Relaxed crystal structures

Dy4PbSb3 (Pm-3m), relaxed in r2SCAN:
{"group": "Pm-3m", "cell": {"a": 6.206}, "sites": [["Pb", "1a", 0, 0, 0], ["Sb", "3c", 0, 0.5, 0.5], ["Dy", "1b", 0.5, 0.5, 0.5], ["Dy", "3d", 0.5, 0, 0]]}

Dy2Ni2PbSb (P-4m2), relaxed in r2SCAN:
{"group": "P-4m2", "cell": {"a": 4.507, "c": 6.393}, "sites": [["Pb", "1a", 0, 0, 0], ["Sb", "1c", 0.5, 0.5, 0.5], ["Dy", "1b", 0.5, 0.5, 0], ["Dy", "1d", 0, 0, 0.5], ["Ni", "2g", 0, 0.5, 0.2603]]}

Dy3PbC (Pm-3m), relaxed in r2SCAN:
{"group": "Pm-3m", "cell": {"a": 4.89}, "sites": [["Pb", "1a", 0, 0, 0], ["Dy", "3c", 0, 0.5, 0.5], ["C", "1b", 0.5, 0.5, 0.5]]}

Dy3PbB (Pm-3m), relaxed in r2SCAN:
{"group": "Pm-3m", "cell": {"a": 5.02}, "sites": [["Pb", "1a", 0, 0, 0], ["Dy", "3c", 0, 0.5, 0.5], ["B", "1b", 0.5, 0.5, 0.5]]}

Dy2LuPbB (P4/mmm), relaxed in r2SCAN:
{"group": "P4/mmm", "cell": {"a": 5.012, "c": 4.91}, "sites": [["Pb", "1a", 0, 0, 0], ["Lu", "1c", 0.5, 0.5, 0], ["Dy", "2e", 0, 0.5, 0.5], ["B", "1d", 0.5, 0.5, 0.5]]}

Dy12Pb4B3C (Im-3m), relaxed in r2SCAN:
{"group": "Im-3m", "cell": {"a": 9.973}, "sites": [["C", "2a", 0, 0, 0], ["B", "6b", 0, 0.5, 0.5], ["Pb", "8c", 0.25, 0.25, 0.25], ["Dy", "12e", 0.247, 0, 0], ["Dy", "12d", 0.25, 0, 0.5]]}

Dy12Pb3SnB4 (Im-3m), relaxed in r2SCAN:
{"group": "Im-3m", "cell": {"a": 10.029}, "sites": [["Sn", "2a", 0, 0, 0], ["Pb", "6b", 0, 0.5, 0.5], ["B", "8c", 0.25, 0.25, 0.25], ["Dy", "24h", 0, 0.2496, 0.2496]]}

Dy2YPbB (P4/mmm), relaxed in r2SCAN:
{"group": "P4/mmm", "cell": {"a": 5.019, "c": 5.04}, "sites": [["Pb", "1a", 0, 0, 0], ["Y", "1c", 0.5, 0.5, 0], ["Dy", "2e", 0, 0.5, 0.5], ["B", "1d", 0.5, 0.5, 0.5]]}

Dy3Er3Pb2B2 (R-3m), relaxed in r2SCAN:
{"group": "R-3m", "cell": {"a": 7.057, "c": 17.286}, "sites": [["Pb", "3a", 0, 0, 0], ["Pb", "3b", 0, 0, 0.5], ["B", "6c", 0, 0, 0.2487], ["Dy", "9e", 0.5, 0, 0], ["Er", "9d", 0.5, 0, 0.5]]}

Dy3PbB (Pm-3m), relaxed in PBEsol:
{"group": "Pm-3m", "cell": {"a": 4.964}, "sites": [["Pb", "1a", 0, 0, 0], ["Dy", "3c", 0, 0.5, 0.5], ["B", "1b", 0.5, 0.5, 0.5]]}

Nd3Dy3Pb2C2 (R-3m), relaxed in r2SCAN:
{"group": "R-3m", "cell": {"a": 7.073, "c": 17.413}, "sites": [["Pb", "3a", 0, 0, 0], ["Pb", "3b", 0, 0, 0.5], ["C", "6c", 0, 0, 0.258], ["Dy", "9e", 0.5, 0, 0], ["Nd", "9d", 0.5, 0, 0.5]]}

Dy3Er3Pb2B2 (Amm2), relaxed in r2SCAN:
{"group": "Amm2", "cell": {"a": 10.13, "b": 3.861, "c": 12.832}, "sites": [["B", "4c", 0.2514, 0, 0], ["Pb", "2a", 0, 0, 0.2457], ["Pb", "2b", 0.5, 0, 0.7557], ["Dy", "2a", 0, 0, 0.9575], ["Er", "2b", 0.5, 0, 0.042], ["Dy", "4c", 0.2139, 0, 0.6288], ["Er", "4c", 0.2885, 0, 0.3738]]}

Dy3Er3Pb2B2 (Pmmm), relaxed in r2SCAN:
{"group": "Pmmm", "cell": {"a": 4.971, "b": 5.015, "c": 9.982}, "sites": [["Pb", "1a", 0, 0, 0], ["Pb", "1c", 0, 0, 0.5], ["Dy", "1f", 0.5, 0.5, 0], ["Er", "1h", 0.5, 0.5, 0.5], ["B", "2t", 0.5, 0.5, 0.2513], ["Er", "2r", 0, 0.5, 0.2514], ["Dy", "2s", 0.5, 0, 0.2512]]}
